Relaxed surfaces of MnAs3V4O20 (P-4)

Miller indices refer to the conventional cell with roughly a = 8.7 Å, c = 4.3 Å. A slab's termination, or an adsorbate's site, needn't be the most stable one. Unless it was free, the lattice is the bulk crystal's, which may come from another functional.

A (001) slab (18 As, 6 Mn, 120 O and 24 V atoms), relaxed in r2SCAN+rVV10:
168
Lattice="12.2983 0 0 0 12.2983 0 0 0 28.866" pbc="T T F"
O 9.219 0.01 7.276
O 9.229 6.139 7.276
O 3.069 6.16 7.276
O 3.08 12.288 7.276
V 9.202 0.005 8.828
V 9.246 6.144 8.828
V 3.053 6.154 8.828
V 3.096 12.293 8.828
O 1.279 0.437 9.194
O 7.417 0.485 9.178
O 3.527 1.796 9.172
O 9.704 1.797 9.191
O 2.622 4.353 9.172
O 8.743 4.352 9.191
O 4.87 5.712 9.194
O 11.031 5.665 9.178
O 1.267 6.634 9.178
O 7.428 6.586 9.194
O 3.555 7.946 9.191
O 9.676 7.945 9.172
O 2.594 10.501 9.191
O 8.771 10.502 9.172
O 4.882 11.814 9.178
O 11.019 11.862 9.194
Mn 0 0 10.158
As 6.149 0 10.165
As 3.075 3.075 10.162
As 9.224 3.075 10.159
As 0 6.149 10.165
Mn 6.149 6.149 10.158
As 3.075 9.224 10.159
As 9.224 9.224 10.162
O 5.683 1.307 11.118
O 11.888 1.314 11.136
O 1.767 2.62 11.116
O 7.916 2.627 11.129
O 4.382 3.529 11.116
O 10.531 3.523 11.129
O 0.466 4.842 11.118
O 6.559 4.835 11.136
O 5.739 7.463 11.136
O 11.832 7.456 11.118
O 1.767 8.776 11.129
O 7.916 8.769 11.116
O 4.382 9.672 11.129
O 10.532 9.678 11.116
O 0.41 10.985 11.136
O 6.615 10.991 11.118
O 9.22 0.003 11.522
O 9.227 6.146 11.522
O 3.071 6.152 11.522
O 3.078 12.296 11.522
V 6.154 3.076 11.55
V 12.294 3.074 11.55
V 0.005 9.225 11.55
V 6.145 9.223 11.55
V 3.083 0.001 13.103
V 9.215 -0.001 13.103
O 0.004 3.077 13.134
O 6.145 3.072 13.134
V 3.066 6.148 13.103
V 9.232 6.15 13.103
O 6.153 9.226 13.134
O 12.294 9.221 13.134
O 3.51 1.787 13.449
O 2.639 4.363 13.449
O 9.66 7.936 13.449
O 8.788 10.512 13.449
O 1.29 0.411 13.453
O 7.433 0.459 13.452
O 9.676 1.787 13.454
O 8.772 4.362 13.454
O 4.859 5.738 13.453
O 11.015 5.69 13.452
O 1.283 6.608 13.452
O 7.439 6.56 13.453
O 3.527 7.936 13.454
O 2.622 10.511 13.454
O 4.866 11.839 13.452
O 11.008 11.887 13.453
Mn 0 0 14.433
As 6.149 0 14.433
As 3.075 3.075 14.439
As 9.224 3.075 14.427
As 0 6.149 14.433
Mn 6.149 6.149 14.433
As 3.075 9.224 14.427
As 9.224 9.224 14.439
O 5.69 1.283 15.414
O 11.887 1.29 15.414
O 1.787 2.622 15.412
O 7.936 2.639 15.417
O 4.362 3.527 15.412
O 10.512 3.51 15.417
O 0.459 4.866 15.414
O 6.56 4.859 15.414
O 5.738 7.439 15.414
O 11.839 7.433 15.414
O 1.787 8.788 15.417
O 7.936 8.772 15.412
O 4.363 9.66 15.417
O 10.511 9.676 15.412
O 0.411 11.008 15.414
O 6.608 11.015 15.414
O 9.221 0.004 15.732
O 9.226 6.145 15.732
O 3.072 6.153 15.732
O 3.077 12.294 15.732
V -0.001 3.083 15.763
V 6.15 3.066 15.763
V 0.001 9.215 15.763
V 6.148 9.232 15.763
V 3.074 0.005 17.316
O 0.003 3.078 17.344
O 6.146 3.071 17.344
V 3.076 6.145 17.316
V 9.223 6.154 17.316
O 6.152 9.227 17.344
O 12.296 9.22 17.344
V 9.225 12.294 17.316
O 1.314 0.41 17.73
O 7.456 0.466 17.748
O 3.523 1.767 17.737
O 2.627 4.382 17.737
O 4.835 5.739 17.73
O 10.991 5.683 17.748
O 1.307 6.615 17.748
O 7.463 6.559 17.73
O 9.672 7.916 17.737
O 8.776 10.531 17.737
O 4.842 11.832 17.748
O 10.985 11.888 17.73
O 9.678 1.767 17.75
O 8.769 4.382 17.75
O 3.529 7.916 17.75
O 2.62 10.532 17.75
Mn 0 0 18.708
As 6.149 0 18.701
As 3.075 3.075 18.707
As 9.224 3.075 18.704
As 0 6.149 18.701
Mn 6.149 6.149 18.708
As 3.075 9.224 18.704
As 9.224 9.224 18.707
O 5.665 1.267 19.688
O 11.862 1.279 19.672
O 1.797 2.594 19.675
O 7.945 2.622 19.694
O 10.502 3.527 19.694
O 4.352 3.555 19.676
O 0.485 4.882 19.688
O 6.586 4.87 19.672
O 5.712 7.428 19.672
O 11.814 7.417 19.688
O 7.946 8.743 19.676
O 1.796 8.771 19.694
O 4.353 9.676 19.694
O 10.501 9.704 19.675
O 0.437 11.019 19.672
O 6.634 11.031 19.688
V 0.005 3.096 20.038
V 6.144 3.053 20.038
V 6.154 9.246 20.038
V 12.293 9.202 20.038
O 0.01 3.08 21.59
O 6.139 3.069 21.59
O 6.16 9.229 21.59
O 12.288 9.219 21.59

A (001) slab (30 As, 10 Mn, 200 O and 40 V atoms), relaxed in r2SCAN+rVV10 with the first 104 atoms held:
280
Lattice="12.2983 0 0 0 12.2983 0 0 0 37.3506" pbc="T T F"
O 5.685 1.287 15.406
O 11.883 1.292 15.409
O 1.783 2.617 15.403
O 7.932 2.634 15.41
O 4.366 3.532 15.403
O 10.516 3.515 15.41
O 0.464 4.862 15.406
O 6.565 4.857 15.409
O 5.734 7.441 15.409
O 11.834 7.437 15.406
O 1.782 8.784 15.41
O 7.932 8.766 15.403
O 4.367 9.664 15.41
O 10.515 9.681 15.403
O 0.415 11.006 15.409
O 6.614 11.011 15.406
O 9.221 0.004 15.765
V -0.001 3.083 15.761
V 6.15 3.066 15.761
O 9.227 6.145 15.765
O 3.072 6.153 15.765
V 0.001 9.215 15.761
V 6.148 9.232 15.761
O 3.078 12.294 15.765
V 3.083 0.001 17.348
V 9.215 -0.001 17.348
O 0.004 3.078 17.344
O 6.145 3.072 17.344
V 3.066 6.148 17.348
V 9.232 6.15 17.348
O 6.153 9.227 17.344
O 12.294 9.221 17.344
O 1.292 0.415 17.7
O 7.437 0.464 17.703
O 3.515 1.782 17.698
O 9.681 1.783 17.705
O 2.634 4.367 17.698
O 8.766 4.366 17.705
O 4.857 5.734 17.7
O 11.011 5.685 17.703
O 1.287 6.614 17.703
O 7.441 6.565 17.7
O 3.532 7.932 17.705
O 9.664 7.932 17.698
O 2.617 10.515 17.705
O 8.784 10.516 17.698
O 4.862 11.834 17.703
O 11.006 11.883 17.7
Mn 0 0 18.675
As 6.149 0 18.675
As 3.075 3.075 18.681
As 9.224 3.075 18.67
As 0 6.149 18.675
Mn 6.149 6.149 18.675
As 3.075 9.224 18.67
As 9.224 9.224 18.681
O 5.685 1.287 19.648
O 1.783 2.617 19.646
O 4.366 3.532 19.646
O 0.464 4.862 19.648
O 11.834 7.437 19.648
O 7.932 8.766 19.646
O 10.515 9.681 19.646
O 6.614 11.011 19.648
O 11.883 1.292 19.651
O 7.932 2.634 19.653
O 10.516 3.515 19.653
O 6.565 4.857 19.651
O 5.734 7.441 19.651
O 1.782 8.784 19.653
O 4.367 9.664 19.653
O 0.415 11.006 19.651
O 9.221 0.004 20.007
V -0.001 3.083 20.003
V 6.15 3.066 20.003
O 9.227 6.145 20.007
O 3.072 6.153 20.007
V 0.001 9.215 20.003
V 6.148 9.232 20.003
O 3.078 12.294 20.007
V 3.083 0.001 21.59
V 9.215 -0.001 21.59
O 0.004 3.078 21.586
O 6.145 3.072 21.586
V 3.066 6.148 21.59
V 9.232 6.15 21.59
O 6.153 9.227 21.586
O 12.294 9.221 21.586
O 1.292 0.415 21.942
O 7.437 0.464 21.945
O 3.515 1.782 21.94
O 9.681 1.783 21.947
O 2.634 4.367 21.94
O 8.766 4.366 21.947
O 4.857 5.734 21.942
O 11.011 5.685 21.945
O 1.287 6.614 21.945
O 7.441 6.565 21.942
O 3.532 7.932 21.947
O 9.664 7.932 21.94
O 2.617 10.515 21.947
O 8.784 10.516 21.94
O 4.862 11.834 21.945
O 11.006 11.883 21.942
O 9.218 0.01 7.275
O 9.229 6.139 7.275
O 3.069 6.159 7.275
O 3.08 12.288 7.275
V 9.202 0.005 8.826
V 9.245 6.144 8.826
V 3.053 6.154 8.826
V 3.096 12.293 8.826
O 1.279 0.437 9.193
O 7.417 0.485 9.176
O 3.527 1.796 9.17
O 9.704 1.797 9.189
O 2.622 4.353 9.17
O 8.743 4.352 9.189
O 4.87 5.712 9.193
O 11.031 5.665 9.175
O 1.267 6.634 9.175
O 7.429 6.586 9.193
O 3.555 7.946 9.189
O 9.676 7.945 9.17
O 2.594 10.501 9.189
O 8.771 10.502 9.17
O 4.882 11.814 9.176
O 11.019 11.861 9.193
Mn 0 0 10.157
As 6.149 0 10.163
As 3.075 3.075 10.16
As 9.224 3.075 10.157
As 0 6.149 10.163
Mn 6.149 6.149 10.157
As 3.075 9.224 10.157
As 9.224 9.224 10.16
O 5.683 1.307 11.116
O 11.888 1.313 11.135
O 1.767 2.62 11.114
O 7.917 2.627 11.127
O 4.382 3.529 11.114
O 10.531 3.522 11.127
O 0.466 4.843 11.116
O 6.56 4.836 11.135
O 5.739 7.463 11.135
O 11.832 7.456 11.116
O 1.768 8.776 11.127
O 7.916 8.77 11.114
O 4.382 9.671 11.127
O 10.531 9.678 11.114
O 0.41 10.985 11.135
O 6.615 10.992 11.116
O 9.22 0.003 11.521
V 6.154 3.075 11.548
V 12.293 3.074 11.549
O 9.228 6.146 11.521
O 3.071 6.152 11.521
V 0.005 9.225 11.549
V 6.144 9.223 11.548
O 3.078 12.295 11.521
V 3.083 0.001 13.102
V 9.215 -0.001 13.102
O 0.004 3.077 13.132
O 6.146 3.072 13.132
V 3.066 6.148 13.102
V 9.232 6.15 13.102
O 6.153 9.226 13.132
O 12.295 9.221 13.132
O 3.511 1.786 13.449
O 2.638 4.364 13.449
O 9.66 7.935 13.449
O 8.787 10.513 13.449
O 1.29 0.412 13.453
O 7.434 0.46 13.453
O 9.676 1.786 13.455
O 8.771 4.363 13.456
O 4.859 5.737 13.453
O 11.014 5.689 13.453
O 1.284 6.609 13.453
O 7.439 6.561 13.453
O 3.527 7.935 13.456
O 2.622 10.512 13.455
O 4.865 11.839 13.453
O 11.008 11.887 13.453
Mn 0 0 14.433
As 6.149 0 14.433
As 3.075 3.075 14.438
As 9.224 3.075 14.428
As 0 6.149 14.433
Mn 6.149 6.149 14.433
As 3.075 9.224 14.428
As 9.224 9.224 14.438
Mn 0 0 22.918
As 6.149 0 22.918
As 3.075 3.075 22.923
As 9.224 3.075 22.913
As 0 6.149 22.918
Mn 6.149 6.149 22.918
As 3.075 9.224 22.913
As 9.224 9.224 22.923
O 5.689 1.284 23.897
O 11.887 1.29 23.897
O 1.786 2.622 23.895
O 7.935 2.638 23.901
O 4.363 3.527 23.895
O 10.513 3.511 23.901
O 0.46 4.865 23.897
O 6.561 4.859 23.897
O 5.737 7.439 23.897
O 11.839 7.434 23.897
O 1.786 8.787 23.901
O 7.935 8.771 23.895
O 4.364 9.66 23.901
O 10.512 9.676 23.895
O 0.412 11.008 23.897
O 6.609 11.014 23.897
O 9.221 0.004 24.219
V -0.001 3.083 24.248
V 6.15 3.066 24.248
O 9.226 6.146 24.219
O 3.072 6.153 24.219
V 0.001 9.215 24.248
V 6.148 9.232 24.248
O 3.077 12.295 24.219
V 3.074 0.005 25.802
O 0.003 3.078 25.829
O 6.146 3.071 25.829
V 3.075 6.144 25.802
V 9.223 6.154 25.802
O 6.152 9.228 25.829
O 12.295 9.22 25.829
V 9.225 12.293 25.802
O 1.313 0.41 26.216
O 7.456 0.466 26.235
O 3.522 1.768 26.223
O 9.678 1.767 26.237
O 2.627 4.382 26.223
O 8.77 4.382 26.237
O 4.836 5.739 26.216
O 10.992 5.683 26.235
O 1.307 6.615 26.235
O 7.463 6.56 26.216
O 3.529 7.916 26.237
O 9.671 7.917 26.223
O 2.62 10.531 26.237
O 8.776 10.531 26.223
O 4.843 11.832 26.235
O 10.985 11.888 26.216
Mn 0 0 27.194
As 6.149 0 27.188
As 3.075 3.075 27.194
As 9.224 3.075 27.191
As 0 6.149 27.188
Mn 6.149 6.149 27.194
As 3.075 9.224 27.191
As 9.224 9.224 27.194
O 5.665 1.267 28.175
O 11.861 1.279 28.158
O 1.797 2.594 28.162
O 7.945 2.622 28.18
O 10.502 3.527 28.18
O 4.352 3.555 28.162
O 0.485 4.882 28.175
O 6.586 4.87 28.158
O 5.712 7.429 28.158
O 11.814 7.417 28.175
O 7.946 8.743 28.162
O 1.796 8.771 28.18
O 4.353 9.676 28.18
O 10.501 9.704 28.162
O 0.437 11.019 28.158
O 6.634 11.031 28.175
V 0.005 3.096 28.524
V 6.144 3.053 28.525
V 6.154 9.245 28.525
V 12.293 9.202 28.524
O 0.01 3.08 30.076
O 6.139 3.069 30.076
O 6.159 9.229 30.076
O 12.288 9.218 30.076
